Relaxed structures: ScSi on CdSe(0001)

The contact is strained to fit the semiconductor's face, in one or more orientations, and the learned potential PET-MAD chose the terminations. DFT then relaxed each cell, with the semiconductor's middle held.

A periodic cell with two interfaces (Cd34Sc35Se42Si24), relaxed in r2SCAN:
135
Lattice="0 7.5277 0 -10.8653 -3.7639 0 -4.5522 -5.2193 39.4545" pbc="T T T"
Se -10.865 -1.255 1.332
Se -6.519 -1.255 1.332
Se -8.692 2.509 1.332
Se -4.346 2.509 1.332
Se -2.173 6.273 1.332
Cd -10.865 -3.764 2.212
Cd -8.692 0 2.212
Cd -4.346 0 2.212
Cd -6.519 3.764 2.212
Cd -2.173 3.764 2.212
Se -10.865 -3.764 4.877
Se -8.692 0 4.877
Se -4.346 0 4.877
Se -6.519 3.764 4.877
Se -2.173 3.764 4.877
Cd -10.865 -1.255 5.757
Cd -6.519 -1.255 5.757
Cd -2.173 -1.255 5.757
Cd -8.692 2.509 5.757
Cd -4.346 2.509 5.757
Se -6.524 -1.222 8.444
Se -2.167 -1.207 8.443
Se -8.667 2.516 8.448
Se -10.887 -1.278 8.459
Se -4.333 2.462 8.465
Cd -6.487 3.788 9.202
Cd -2.186 3.802 9.175
Cd -8.715 0.003 9.257
Cd -10.844 -3.775 9.367
Cd -4.343 -0.019 9.478
Se -9.567 -3.392 11.931
Se -9.58 0.372 11.922
Se -5.942 4.137 11.921
Se -2.329 4.134 11.933
Se -5.96 0.374 11.953
Se -2.323 0.375 11.969
Sc -11.382 -1.508 12.713
Sc -7.757 -1.513 12.705
Sc -4.135 -1.514 12.711
Sc -11.39 2.25 12.714
Sc -7.763 2.256 12.705
Sc -4.138 2.257 12.716
Sc -9.577 -3.398 14.766
Sc -5.956 -3.4 14.767
Sc -9.568 0.364 14.77
Sc -5.946 0.367 14.763
Sc -2.327 0.368 14.776
Sc -2.328 4.127 14.781
Si -11.384 -5.284 15.388
Si -11.382 -1.511 15.391
Si -7.761 -1.516 15.378
Si -4.138 -1.519 15.383
Si -7.762 2.248 15.378
Si -4.138 2.252 15.386
Si -9.57 -1.51 16.978
Si -5.95 -1.516 16.971
Si -2.328 -1.51 16.986
Si -9.57 2.245 16.978
Si -2.329 2.244 16.988
Si -5.949 2.251 16.974
Sc -11.373 -3.397 17.637
Sc -7.76 -3.398 17.606
Sc -11.389 0.367 17.643
Sc -7.748 0.368 17.625
Sc -4.154 0.366 17.635
Sc -4.138 4.132 17.621
Sc -9.572 -1.502 19.774
Sc -5.944 -1.518 19.759
Sc -2.329 -1.508 19.788
Sc -9.574 2.233 19.775
Sc -5.941 2.249 19.759
Sc -2.334 2.24 19.788
Si -11.38 -3.397 20.396
Si -7.768 -3.398 20.365
Si -11.392 0.363 20.421
Si -7.748 0.366 20.423
Si -4.151 0.363 20.434
Si -4.122 4.131 20.402
Si -5.949 -3.398 21.901
Si -13.203 -3.397 22.015
Si -9.557 -3.394 22.007
Si -9.566 0.361 22.038
Si -13.21 0.366 22.092
Si -5.947 0.366 22.067
Sc -11.381 -5.275 22.566
Sc -11.382 -1.521 22.561
Sc -7.741 -1.532 22.582
Sc -4.156 -1.534 22.629
Sc -7.75 2.262 22.561
Sc -4.159 2.265 22.62
Sc -13.215 -3.415 24.718
Sc -9.532 -3.391 24.699
Sc -9.532 0.35 24.846
Sc -13.181 0.377 24.897
Sc -5.969 0.378 24.988
Se -7.741 2.316 25.217
Se -11.345 -5.239 25.322
Se -11.375 -1.581 25.309
Se -7.712 -1.575 25.253
Se -4.111 2.254 25.329
Se -4.132 -1.497 25.365
Cd -10.71 -0.292 27.812
Cd -8.089 0.495 27.783
Cd -13.317 -6.625 27.892
Cd -5.423 1.259 27.867
Se -8.877 -5.207 30.028
Se -6.785 -1.373 29.982
Se -4.571 2.382 30.121
Se -13.282 -5.199 30.188
Se -11.071 -1.448 30.211
Cd -11.013 -6.406 31.043
Cd -13.289 -2.658 31.007
Cd -8.814 -2.715 30.989
Cd -4.683 -2.57 31.021
Cd -6.782 1.058 31.068
Se -11.071 -6.474 33.698
Se -13.245 -2.71 33.698
Se -8.898 -2.71 33.698
Se -4.552 -2.71 33.698
Se -6.725 1.054 33.698
Cd -13.245 -5.219 34.578
Cd -8.898 -5.219 34.578
Cd -11.071 -1.455 34.578
Cd -6.725 -1.455 34.578
Cd -4.552 2.308 34.578
Se -13.245 -5.219 37.242
Se -8.898 -5.219 37.242
Se -11.071 -1.455 37.242
Se -6.725 -1.455 37.242
Se -4.552 2.308 37.242
Cd -11.071 -6.474 38.122
Cd -13.245 -2.71 38.122
Cd -8.898 -2.71 38.122
Cd -4.552 -2.71 38.122
Cd -6.725 1.054 38.122
